Relaxed structures: Pt3Os on amorphous ZrO2

The learned potential PET-MAD made the oxide and the electrode by melting and quenching. DFT then relaxed the atoms toward forces of 0.1 eV/Å.

A periodic stack of oxide and electrode (O84Os21Pt61Zr42), relaxed in r2SCAN:
208
Lattice="10.5 0 0 0 10.5 0 0 0 26.7531" pbc="T T T"
Zr 3.931 2.778 0.137
O 7.137 5.62 0.06
Zr 1.585 6.214 0.239
Zr 9.879 9.652 0.709
Zr 0.051 2.66 0.889
O 8.477 8.018 0.873
Zr 7.259 1.384 0.985
O 0.995 4.498 1.115
O 0.764 8.015 1.064
O 5.327 8.285 1.125
O 3.968 0.752 1.205
O 5.753 3.019 1.242
O 0.742 0.678 1.365
O 8.515 3.151 1.436
Zr 7.28 4.797 1.913
O 5.333 5.825 1.895
O 8.222 10.252 1.858
O 3.142 2.978 2.097
O 2.625 6.318 2.121
O 3.058 9.062 2.118
Zr 2.449 0.502 2.554
Zr 7.753 8.397 2.731
Zr 4.366 7.464 2.767
O 8.159 6.319 2.936
O 6.485 1.295 3.003
O 0.479 2.857 2.996
Zr 1.31 7.885 3.041
Zr 1.895 4.439 3.157
Zr 4.903 2.782 3.328
O 9.732 8.366 3.403
O 0.554 6.027 3.579
O 6.509 4.118 3.709
O 5.992 8.029 3.815
O 1.281 9.843 3.81
O 3.626 1.194 4.067
O 9.248 1.004 4.193
O 3.742 4.348 4.238
O 2.963 7.608 4.378
Zr 9.432 6.469 4.732
Zr 7.225 0.936 4.842
O 8.024 9.357 4.838
Zr 10.195 2.751 4.939
O 9.109 4.542 4.905
O 1.384 3.992 5.141
Zr 10.185 9.945 5.092
O 5.625 2.317 5.323
O 7.455 6.416 5.602
O 0.422 7.882 5.647
O 5.742 10.188 5.578
O 0.808 1.2 5.728
Zr 7.02 4.242 5.667
O 8.148 2.507 5.88
Zr 6.511 8.22 5.911
Zr 4.116 0.798 6.046
Zr 3.167 4.347 6.265
O 4.627 7.689 6.409
Zr 2.595 7.93 6.352
O 2.703 9.966 6.501
O 5.232 4.72 6.572
O 2.995 2.388 6.698
O 2.314 6.025 7.01
Pt 9.821 7.69 7.499
Os 1.428 1.439 7.664
Pt 9.663 10.382 7.821
Pt 9.58 2.562 7.975
Pt 7.341 9.334 8.325
Pt 9.509 5.12 8.354
Pt 5.034 7.979 8.441
Pt 6.067 4.505 8.487
Pt 7.391 1.422 8.647
Pt 7.506 6.678 8.569
Pt 5.12 0.188 8.796
Pt 1.208 8.928 9.013
Pt 1.497 6.157 9.078
Pt 1.068 3.541 9.303
Pt 3.59 4.136 9.313
Os 2.995 1.375 9.697
Pt 0.331 1.061 9.948
Os 5.394 2.422 9.947
Pt 9.137 8.373 9.944
Os 3.358 9.327 10.033
Pt 7.937 3.569 10.179
Pt 3.788 6.644 10.283
Pt 5.74 8.467 10.956
Pt 10.024 5.061 11.114
Pt 7.25 0.316 11.249
Pt 5.739 5.03 11.224
Os 7.713 6.646 11.207
Pt 0.712 7.546 11.339
Os 2.092 5.154 11.58
Pt 9.857 10.109 11.833
Pt 1.998 0.201 11.877
Pt 4.644 0.408 11.881
Pt 0.988 2.773 11.935
Pt 3.659 3.093 11.858
Os 6.312 2.656 12.273
Pt 8.954 2.095 12.36
Pt 3.165 8.209 12.366
Os 7.793 8.726 12.617
Pt 8.104 4.494 12.849
Os 9.424 6.748 13.107
Pt 4.114 5.801 13.329
Pt 6.713 6.625 13.614
Os 1.45 6.326 13.662
Pt 0.813 8.909 13.84
Pt 5.292 8.985 13.907
Pt 6.75 0.74 13.99
Os 1.05 1.327 14.051
Pt 4.44 2.065 14.15
Pt 2.158 3.738 14.194
Os 3.077 10.279 14.314
Pt 9.328 0.157 14.428
Pt 5.933 4.234 14.572
Pt 10.123 4.834 14.848
Os 3.077 7.76 14.979
Pt 8.179 2.882 15.129
Pt 7.589 8.752 15.248
Pt 9.865 7.481 15.562
Pt 5.464 7.152 15.876
Os 2.648 1.643 15.987
Os 5.067 0.486 16.095
Pt 3.817 5.101 16.144
Pt 10.307 1.778 16.338
Os 1.474 6.236 16.314
Pt 1.736 9.591 16.402
Os 7.602 0.725 16.521
Pt 7.516 5.059 16.722
Os 9.62 9.694 16.913
Pt 5.143 2.966 16.95
Pt 1.617 3.87 17.014
Pt 6.091 9.029 17.641
Pt 8.238 7.437 17.721
Pt 3.262 7.47 17.749
Os 7.736 2.857 17.827
Pt 10.029 5.405 17.848
Os 0.511 7.851 18.022
Pt 5.588 6.262 18.228
Pt 3.702 10.004 18.223
Os 5.989 1.002 18.447
Pt 2.954 2.046 18.452
Pt 0.884 0.213 18.612
Pt 10.451 2.78 18.704
Pt 8.701 0.622 18.896
O 7.117 3.39 19.714
O 0.778 7.711 20.045
O 5.175 5.413 20.106
O 5.872 0.728 20.415
O 8.831 5.467 20.432
Zr 7.075 6.53 20.502
O 3.809 2.336 20.558
Zr 0.335 5.802 20.621
O 2.294 5.201 20.68
O 7.497 8.433 20.758
O 8.589 1.474 20.868
O 0.252 3.566 20.894
Zr 5.494 3.477 20.963
Zr 1.094 9.556 21.046
Zr 3.747 6.654 21.091
Zr 8.674 3.46 21.187
O 3.211 8.892 21.178
Zr 4.057 0.263 21.387
O 1.929 0.87 21.529
Zr 2.208 3.171 21.541
Zr 7.572 10.312 21.456
O 9.668 9.68 21.643
O 5.566 7.148 21.876
O 6.975 4.775 21.968
O 4.031 4.327 22.244
O 6.257 2.511 22.649
O 0.114 5.907 22.571
O 5.84 10.046 22.702
O 3.271 6.764 23.054
O 1.121 8.852 23.146
O 3.813 1.168 23.175
O 9.05 3.412 23.229
O 8.143 0.435 23.543
O 1.912 3.381 23.549
Zr 5.976 8.08 23.63
O 8.043 8.185 23.727
Zr 9.698 9.488 23.67
Zr 6.733 4.267 23.974
O 0.221 0.774 24.216
Zr 3.467 4.844 24.177
Zr 5.694 1.243 24.295
Zr 10.285 5.001 24.344
O 8.271 5.545 24.432
O 5.381 5.821 24.424
Zr 2.524 8.097 24.438
O 4.357 8.996 24.486
Zr 2.202 1.218 24.618
Zr 9.085 1.942 24.686
O 4.809 3.294 24.787
O 1.775 5.947 24.881
O 7.185 2.564 25.174
O 4.093 1.091 25.584
O 6.357 7.804 25.621
O 9.74 8.899 25.615
O 2.245 9.873 25.58
O 10.153 3.388 25.657
Zr 8.347 7.207 25.765
O 10.155 6.202 26.028
O 6.242 0.302 26.32
O 1.99 2.347 26.273
O 3.3 7.53 26.338
O 3.637 4.883 26.423
O 9.146 1.094 26.642
Zr 5.214 6.412 26.668
Zr 4.218 9.677 26.693

A periodic stack of oxide and electrode (O84Os21Pt61Zr42), relaxed in r2SCAN:
208
Lattice="10.5 0 0 0 10.5 0 0 0 27.3447" pbc="T T T"
Zr 7.294 0.659 0.247
Zr 2.163 2.975 0.32
Zr 7.235 5.289 0.278
Zr 9.421 2.943 0.702
O 3.425 6.703 0.994
O 2.782 1.16 1.067
O 0.629 4.242 1.17
Zr 9.309 8.398 1.22
O 5.5 0.734 1.493
O 0.261 1.738 1.465
O 7.632 2.358 1.484
O 0.396 6.762 1.633
Zr 2.153 8.336 1.632
O 8.688 4.64 1.796
O 3.433 3.468 1.98
O 6.068 4.865 1.957
O 8.45 10.316 2.057
O 0.389 9.28 2.272
Zr 4.147 5.378 2.484
O 8.289 7.325 2.531
O 3.424 9.661 2.542
Zr 3.78 1.482 2.871
Zr 10.305 0.563 3.016
Zr 10.478 5.285 3.031
O 6.158 9.126 3.209
Zr 7.395 3.748 3.261
O 1.794 0.965 3.545
O 2.578 7.395 3.548
Zr 6.936 0.487 3.615
O 5.857 2.48 3.617
O 5.206 6.861 3.687
O 8.742 1.826 3.787
O 1.581 4.555 3.863
Zr 4.275 8.75 4.132
Zr 7.242 7.707 4.188
O 9.254 4.192 4.345
O 4.084 4.714 4.329
O 4.883 0.337 4.482
O 10.36 6.716 4.47
O 8.066 9.608 4.744
O 7.111 5.453 4.767
O 3.318 2.23 4.969
O 10.412 0.179 5.16
Zr 1.583 7.304 5.433
O 2.686 9.226 5.474
Zr 1.885 0.704 5.56
O 7.094 1.531 5.644
Zr 2.438 4.089 5.593
Zr 5.211 5.848 5.663
O 5.538 7.992 5.812
Zr 9.182 2.145 5.894
Zr 5.184 1.876 5.972
Zr 9.108 5.518 6.018
O 8.347 7.45 6.045
O 0.895 2.521 6.06
O 3.174 6.181 6.141
O 0.739 5.304 6.349
O 4.822 3.857 6.423
Zr 9.167 9.355 6.433
O 0.43 8.44 6.685
O 8.655 3.742 6.89
O 9.055 0.706 7.307
Pt 3.463 10.483 7.759
Pt 2.137 2.331 8.023
Pt 5.634 8.852 7.952
Pt 3.917 6.567 8.26
Pt 5.267 4.019 8.445
Pt 1.265 5.095 8.392
Pt 6.584 6.288 8.366
Pt 1.336 7.757 8.53
Pt 9.321 6.508 8.691
Pt 7.749 0.062 8.849
Pt 5.455 1.465 8.759
Pt 1.101 0.136 9.277
Pt 8.215 3.764 9.483
Pt 0.215 2.799 9.766
Os 7.309 8.233 9.867
Pt 9.758 8.878 9.935
Pt 3.101 3.806 10.106
Pt 3.254 9.005 10.083
Os 3.269 1.147 10.15
Pt 2.328 6.358 10.454
Pt 5.041 6.989 10.648
Os 5.811 10.072 10.564
Os 10.207 5.202 10.69
Os 7.785 6.002 10.839
Pt 9.381 0.755 10.935
Os 6.903 1.918 10.901
Pt 5.921 4.338 10.881
Pt 1.706 2.402 11.981
Os 9.086 3.177 11.991
Pt 1.296 10.211 12.014
Pt 4.412 2.486 12.116
Pt 0.385 7.612 12.146
Pt 8.232 8.073 12.373
Pt 4.027 5.208 12.547
Pt 3.992 10.424 12.524
Pt 1.409 5.097 12.576
Pt 3.106 7.826 12.559
Pt 7.403 0.13 12.704
Pt 5.675 8.341 12.862
Os 9.148 5.615 12.963
Os 6.785 2.937 13.19
Os 6.643 5.764 13.167
Os 10.205 1.289 13.377
Os 2.155 1.008 14.277
Pt 2.713 3.523 14.348
Pt 10.495 3.71 14.29
Pt 9.46 9.425 14.272
Pt 1.67 8.937 14.517
Pt 4.911 1.617 14.675
Pt 2.934 6.387 14.824
Pt 0.318 6.478 14.779
Os 8.012 4.284 14.88
Pt 5.224 4.372 14.935
Pt 8.074 1.588 14.992
Pt 8.175 7.038 15.06
Pt 6.85 9.484 15.121
Pt 4.176 9.5 15.235
Pt 5.48 7.09 15.252
Pt 0.052 0.681 15.95
Os 10.238 8.399 16.522
Os 2.864 1.111 16.651
Pt 9.769 3.307 16.771
Pt 2.184 3.761 16.841
Pt 6.804 5.247 16.964
Os 4.093 5.681 17.031
Os 2.091 9.368 17.05
Pt 5.476 0.53 17.102
Os 9.569 6.03 17.07
Os 1.602 6.493 17.143
Pt 4.674 3.058 17.266
Pt 8.122 10.405 17.291
Pt 7.241 2.558 17.426
Pt 6.119 8.401 17.715
Pt 0.992 1.89 18.303
Os 8.593 7.971 18.298
Pt 3.537 7.865 18.392
Pt 0.023 9.998 18.539
Os 0.507 4.723 18.629
Pt 3.265 4.714 19.203
Pt 8.239 5.434 19.158
Pt 5.608 6.09 19.215
Pt 9.202 2.829 19.284
O 4.121 9.067 20.118
O 8.014 8.54 20.165
O 0.392 5.321 20.458
Zr 10.011 8.128 20.737
O 5.488 2.282 20.943
Zr 6.089 8.854 20.85
O 2.454 3.768 21.156
O 1.632 7.915 21.179
O 8.727 2.818 21.303
Zr 2.26 5.961 21.289
O 6.032 7.076 21.682
Zr 2.909 9.589 21.736
O 10.031 9.733 21.827
Zr 0.034 3.654 21.851
O 7.195 10.448 21.89
O 9.279 6.79 21.995
Zr 7.032 1.914 22.103
Zr 4.007 2.871 22.109
O 2.893 1.091 22.21
O 4.729 9.433 22.549
O 3.599 6.024 22.779
O 1.085 5.25 22.902
O 5.704 4.051 23.149
O 0.561 2.269 23.179
Zr 5.596 6.101 23.432
Zr 9.022 10.121 23.484
O 5.472 1.606 23.585
O 9.334 4.122 23.557
O 2.016 9.501 23.569
O 8.399 1.546 23.78
Zr 9.407 6.138 23.796
O 3.186 3.201 24.044
Zr 1.959 1.12 24.175
O 7.504 6.335 24.433
Zr 5.386 10.164 24.36
O 9.508 8.257 24.455
O 7.31 9.582 24.467
Zr 2.501 5.307 24.568
O 0.122 0.124 24.74
O 5.385 7.809 24.661
Zr 9.747 2.562 24.928
O 0.501 6.36 25.096
O 3.584 0.332 25.184
Zr 5.199 3.147 25.19
O 4.487 5.313 25.198
O 2.706 7.347 25.193
Zr 0.95 8.518 25.156
Zr 7.329 7.993 25.77
O 1.116 2.262 25.874
O 5.988 1.239 26.108
O 6.667 4 26.302
O 9.556 4.216 26.383
O 2.031 4.82 26.5
Zr 4.255 7.566 26.494
O 5.535 9.335 26.491
O 8.801 1.651 26.583
O 3.889 2.617 26.642
Zr 0.296 5.815 27.106
O 8.759 6.73 27.082
O 6.134 6.855 27.113
O 0.595 8.235 27.104
O 8.194 9.329 27.09
Zr 4.21 0.454 27.18
O 3.113 9.106 27.286

A periodic stack of oxide and electrode (O84Os21Pt61Zr42), relaxed in r2SCAN:
208
Lattice="10.5 0 0 0 10.5 0 0 0 27.4841" pbc="T T T"
Zr 3.631 3.945 0.02
Zr 7.339 2.372 0.333
O 9.342 3.426 0.329
O 5.874 5.835 0.294
O 1.563 8.219 0.577
O 9.635 9.244 0.628
O 0.788 0.995 0.7
O 3.042 5.828 0.776
O 6.007 0.453 0.904
O 8.464 0.841 0.871
O 3.228 10.353 1.169
O 2.076 3.191 1.375
O 8.484 5.994 1.395
O 0.539 5.352 1.479
Zr 4.874 6.369 1.841
O 7.158 8.894 1.929
O 4.356 8.298 2.035
O 7.254 3.396 2.109
Zr 9.622 0.023 2.333
Zr 2.288 1.338 2.317
Zr 9.448 4.244 2.31
O 4.31 1.742 2.403
O 4.273 4.412 2.381
Zr 2.332 8.658 2.363
Zr 5.288 10.163 2.716
Zr 2.083 4.881 2.791
Zr 8.146 7.335 2.88
O 1.091 10.252 2.906
O 9.915 2.073 2.961
O 9.858 8.37 3.179
Zr 5.61 2.945 3.254
O 2.412 6.84 3.338
O 6.099 6.593 3.492
O 8.571 5.414 3.731
O 3.451 10.164 3.713
O 6.366 1.073 3.816
O 0.413 4.215 3.818
O 8.739 10.373 4.196
O 2.136 2.035 4.286
O 5.898 9.146 4.553
O 2.75 4.885 4.899
Zr 10.42 2.444 4.983
O 5.175 3.418 5.101
O 8.146 7.588 5.056
O 1.669 8.732 5.151
Zr 10.033 8.88 5.209
Zr 2.351 0.189 5.349
Zr 5.991 7.278 5.442
O 0.108 6.768 5.487
Zr 7.168 10.421 5.453
O 0.378 0.48 5.554
O 8.694 3.466 5.609
Zr 2.175 6.746 5.578
Zr 8.969 5.58 5.668
O 4.077 7.342 5.982
Zr 3.169 3.377 6.241
O 6.891 5.53 6.217
O 1.109 3.205 6.452
O 3.419 1.352 6.595
O 6.582 1.486 6.554
O 8.761 9.669 6.633
Zr 6.568 3.488 6.73
O 4.728 3.813 7.519
Pt 3.824 8.351 7.952
Pt 6.441 8.79 8.034
Pt 1.657 5.371 8.121
Pt 9.532 5.796 8.348
Pt 0.063 2.896 8.388
Pt 6.825 6.216 8.435
Pt 1.224 8.349 8.372
Pt 9.102 8.535 8.357
Pt 3.744 0.649 8.614
Pt 6.444 0.941 8.56
Pt 9.16 0.652 8.68
Pt 4.194 5.275 8.858
Pt 7.982 3.867 8.978
Pt 1.204 0.427 9.081
Pt 2.423 2.83 9.766
Os 2.554 6.799 10.073
Os 5.134 7.573 10.085
Os 3.052 9.234 10.264
Pt 10.227 7.364 10.377
Pt 0.339 4.625 10.469
Os 7.591 7.809 10.488
Os 9.348 2.409 10.583
Os 5.059 0.249 10.736
Pt 7.619 10.43 10.675
Pt 6.683 2.506 10.83
Pt 6.549 5.294 10.93
Pt 0.99 1.277 11.644
Pt 3.902 4.913 11.56
Pt 0.896 9.189 11.823
Pt 3.944 2.262 11.91
Os 6.017 8.859 12.166
Pt 1.288 6.366 12.313
Os 3.823 7.512 12.257
Pt 8.858 6.266 12.358
Pt 1.628 3.708 12.569
Os 9.557 3.724 12.594
Pt 8.665 8.931 12.673
Pt 3.326 10.219 12.686
Pt 8.866 1.128 12.773
Pt 6.084 0.868 13.11
Pt 6.115 3.727 13.092
Pt 6.118 6.437 13.398
Pt 1.816 8.24 14.134
Pt 1.953 1.525 14.224
Pt 3.696 5.157 14.183
Os 8.171 4.794 14.349
Pt 10.48 10.139 14.377
Pt 10.461 6.276 14.724
Pt 4.344 2.513 14.798
Os 4.27 7.671 14.822
Pt 9.853 2.365 14.89
Pt 8.102 7.441 14.872
Pt 7.809 10.199 14.934
Pt 4.46 10.313 15.072
Pt 7.194 2.391 15.21
Pt 1.415 4.028 15.279
Os 5.924 4.681 15.664
Os 2.405 6.511 16.052
Pt 6.17 8.538 16.323
Pt 9.29 4.637 16.547
Os 0.918 8.921 16.455
Os 3.571 4.285 16.661
Os 9.893 0.537 16.782
Os 3.354 8.813 16.929
Pt 4.398 1.334 17.245
Pt 8.715 8.846 17.232
Pt 7.016 0.605 17.337
Os 0.49 2.664 17.271
Os 4.675 6.504 17.284
Pt 7.314 6.369 17.39
Pt 1.89 0.505 17.53
Pt 0.039 6.85 17.522
Os 6.081 3.175 17.591
Pt 8.555 2.597 18.107
Pt 2.307 5.698 18.506
Pt 2.651 2.869 18.554
Pt 5.122 9.671 18.574
Pt 10.344 4.397 18.997
Os 4.773 4.591 18.977
Pt 7.415 4.719 19.339
Pt 5.764 7.186 19.494
Pt 8.55 7.391 19.492
O 1.72 6.547 20.316
O 4.424 4.353 20.925
O 2.201 10.069 20.855
O 4.828 1.349 21.028
O 4.332 7.785 20.986
O 9.737 8.543 21.005
Zr 4.164 9.957 21.083
O 7.227 3.819 21.334
Zr 3.4 6.082 21.368
O 0.34 1.625 21.563
O 9.772 4.892 21.602
Zr 0.218 6.769 21.616
Zr 0.538 10.141 21.861
Zr 5.508 2.866 22.011
Zr 7.816 8.547 22.126
O 6.103 9.582 22.113
O 6.75 6.614 22.351
Zr 0.339 3.339 22.453
O 1.684 5.108 22.56
O 1.48 8.004 22.665
Zr 8.028 4.956 22.806
O 8.925 10.206 22.946
O 9.241 7.026 23.145
O 3.704 10.203 23.239
O 4.063 5.836 23.27
O 6.662 1.613 23.516
O 4.006 2.892 23.555
O 9.154 3.129 23.588
O 6.261 4.284 23.665
O 1.231 10.46 23.716
O 1.499 2.977 24.094
Zr 5.792 6.587 24.103
O 7.135 8.45 24.145
Zr 5.559 9.918 24.166
Zr 8.651 1.151 24.379
Zr 2.686 1.29 24.442
Zr 2.728 4.709 24.4
O 4.486 8.136 24.432
Zr 2.39 8.543 24.406
O 7.635 5.981 24.869
O 4.676 1.082 25.125
Zr 5.792 2.895 25.116
Zr 8.997 7.733 25.126
O 2.33 6.588 25.265
O 0.536 8.294 25.53
O 10.389 1.42 25.742
O 4.377 4.495 25.672
O 8.924 9.812 25.69
O 7.314 1.331 25.933
O 2.571 10.084 25.867
O 7.206 3.832 26.329
O 9.809 6.162 26.34
O 5.669 9.61 26.3
O 1.732 4.422 26.437
O 2.765 2.111 26.494
O 7.69 7.713 26.747
Zr 0.335 9.988 26.716
Zr 7.814 5.648 27.015
Zr 4.347 0.502 27.099
Zr 0.637 2.721 27.082
Zr 1.196 6.468 27.064
O 5.197 2.562 27.303
Zr 7.478 9.641 27.429

A periodic stack of oxide and electrode (O84Os21Pt61Zr42), relaxed in r2SCAN:
208
Lattice="10.5 0 0 0 10.5 0 0 0 26.7268" pbc="T T T"
O 5.794 3.984 0.082
Zr 6.896 8.833 0.141
Zr 7.407 5.469 0.151
O 7.738 0.166 0.345
Zr 6.526 1.988 0.34
O 8.309 3.231 0.258
Zr 3.912 6.115 0.465
O 1.912 6.232 0.594
O 10.049 1.436 1.097
O 0.238 3.936 1.222
O 8.029 7.413 1.164
O 2.256 0.306 1.272
O 3.573 8.126 1.319
O 10.291 9.173 1.358
O 4.982 1.57 1.64
O 3.181 4.29 1.68
O 10.441 6.626 1.932
O 5.867 9.154 1.97
O 7.798 4.854 2.078
O 5.198 6.264 2.145
Zr 9.049 3.115 2.342
O 7.354 1.984 2.355
Zr 1.381 5.191 2.388
Zr 0.687 0.338 2.485
Zr 3.74 2.62 2.765
Zr 9.239 7.926 2.925
Zr 6.544 0.22 3.107
Zr 4.49 8.052 3.195
O 8.349 9.783 3.273
O 2.071 1.653 3.52
Zr 6.452 5.396 3.478
O 2.58 6.744 3.558
O 9.977 1.665 3.676
O 10.331 4.245 3.687
O 5.071 3.857 3.801
O 7.754 6.907 4.025
O 0.291 9.391 4.029
O 4.903 1.292 4.24
O 2.394 4.104 4.316
O 7.727 3.992 4.539
O 3.17 9.209 4.495
O 5.761 9.25 4.468
O 10.351 6.88 4.607
O 5.155 6.636 4.771
O 7.509 1.097 4.929
Zr 0.85 2.729 4.906
Zr 1.645 7.88 4.892
Zr 9.164 0.018 5.145
Zr 6.199 2.668 5.237
Zr 9.195 5.331 5.305
Zr 3.647 5.184 5.505
Zr 6.71 7.83 5.931
Zr 4.345 10.469 5.866
O 0.202 1.064 5.999
O 8.371 8.907 5.995
O 10.274 3.922 6.208
O 5.299 4.201 6.247
O 2.581 6.775 6.278
O 7.678 6.018 6.397
O 5.574 1.416 6.704
O 5.305 9.057 6.863
Pt 2.619 3.868 7.779
Pt 2.655 1.181 7.858
Pt 10.495 1.122 8.047
Pt 10.44 3.881 8.231
Pt 5.196 4.329 8.288
Pt 7.877 5.195 8.338
Pt 2.82 6.586 8.415
Pt 5.561 6.913 8.592
Pt 5.089 1.738 8.67
Pt 0.065 6.489 8.691
Pt 8.129 7.867 8.694
Pt 2.733 9.214 8.843
Pt 5.609 9.633 8.853
Pt 0.054 9.094 9.135
Pt 8.252 10.475 9.098
Pt 7.031 3.201 10.073
Pt 1.601 4.791 10.127
Pt 9.512 2.103 10.189
Pt 3.27 2.695 10.294
Pt 1.248 0.588 10.45
Pt 4.259 5.332 10.481
Pt 9.339 4.734 10.576
Os 7.111 6.292 10.647
Os 6.353 0.766 10.74
Pt 1.719 7.593 10.794
Pt 4.486 8.025 10.802
Pt 3.862 0.116 10.864
Os 7.213 8.817 11.028
Os 9.492 7.385 11.063
Pt 8.658 0.357 11.982
Pt 0.948 2.825 11.956
Pt 4.826 2.05 12.418
Pt 0.428 9.322 12.393
Pt 8.294 2.982 12.541
Pt 5.872 4.604 12.49
Pt 0.781 5.761 12.47
Os 3.165 4.083 12.563
Pt 3.387 6.648 12.801
Os 6.197 7.311 12.778
Os 2.235 0.669 12.911
Pt 8.382 5.704 12.887
Os 8.579 8.407 13.19
Pt 3.971 9.191 13.206
Pt 6.45 10.07 13.198
Pt 10.18 1.228 13.957
Pt 10.243 4.036 14.214
Pt 1.818 8.263 14.353
Pt 6.601 1.954 14.493
Os 1.979 2.607 14.501
Os 4.424 3.542 14.676
Pt 10.148 6.723 14.682
Pt 4.175 0.813 14.825
Os 2.348 5.152 14.772
Pt 4.976 6.076 14.886
Pt 7.118 4.488 15.02
Pt 7.481 7.184 15.182
Os 10.064 9.345 15.175
Os 1.708 0.18 15.482
Pt 5.425 8.854 15.536
Pt 7.764 10.272 15.635
Pt 8.704 2.58 15.942
Pt 3.268 7.321 16.37
Os 0.705 3.464 16.652
Os 9.098 5.073 16.695
Os 3.155 3.835 16.849
Pt 0.991 6.054 16.895
Os 3.673 9.891 17.047
Pt 10.22 0.762 17.133
Pt 5.004 2.008 17.145
Pt 9.251 7.746 17.22
Pt 1.147 8.885 17.295
Pt 6.734 6.557 17.611
Pt 2.286 1.537 17.67
Pt 7.541 1.256 18.016
Pt 6.772 3.863 18.006
Pt 7.203 9.08 18.111
Pt 4.476 5.372 18.158
Os 9.375 3.241 18.442
Os 4.779 8.108 18.413
Os 5.217 0.105 18.815
Pt 2.395 7.085 18.82
Os 8.63 5.539 19.047
O 0.064 2.792 20.103
O 10.243 10.011 20.12
O 2.767 1.322 20.395
O 9.849 6.435 20.412
O 7.231 6.033 20.544
O 4.686 7.901 20.458
Zr 8.011 0.237 20.561
O 6.026 10.033 20.647
O 1.857 7.218 20.771
Zr 6.767 3.999 20.923
O 4.68 4.254 20.89
Zr 0.757 1.021 21.045
O 7.348 2.083 21.063
Zr 10.467 4.617 21.114
Zr 0.126 8.305 21.087
Zr 3.626 6.166 21.157
Zr 6.626 7.704 21.343
Zr 3.95 10.089 21.257
O 2.121 4.604 21.518
O 8.38 8.851 21.481
Zr 3.394 2.853 21.593
O 1.919 9.671 21.875
O 9.44 1.026 22.022
O 8.63 4.214 22.044
O 5.357 6.402 22.435
O 4.325 1.186 22.534
O 1.58 2.095 22.628
O 6.332 3.431 22.936
O 7.057 0.16 22.966
O 0.143 5.381 23.035
O 4.703 9.04 22.996
O 2.969 6.906 23.06
O 10.466 8.545 23.114
Zr 8.021 2.041 23.249
O 7.771 7.15 23.208
O 3.485 3.667 23.513
Zr 8.445 9.189 23.692
Zr 8.676 5.39 23.827
Zr 1.996 5.261 23.909
Zr 1.963 8.591 23.959
Zr 5.293 0.21 24.264
Zr 5.125 7.267 24.311
O 9.134 3.349 24.42
Zr 2.369 1.971 24.522
O 9.014 0.448 24.588
O 2.956 10.417 24.619
Zr 5.291 3.745 24.675
O 6.898 5.176 24.831
O 6.536 8.909 24.762
O 6.634 1.878 24.949
O 1.166 6.83 24.915
O 1.481 3.807 25.24
O 4.062 5.469 25.173
O 4.218 2.069 25.35
O 3.568 8.011 25.377
O 0.723 1.398 25.572
O 9.002 8.568 25.695
O 9.29 5.724 25.895
O 1.129 9.121 25.897
Zr 10.25 3.113 26.141
O 5.126 10.241 26.31
Zr 9.872 10.418 26.338
O 5.861 6.962 26.388
Zr 0.117 7.3 26.652
Zr 3.22 9.645 26.722
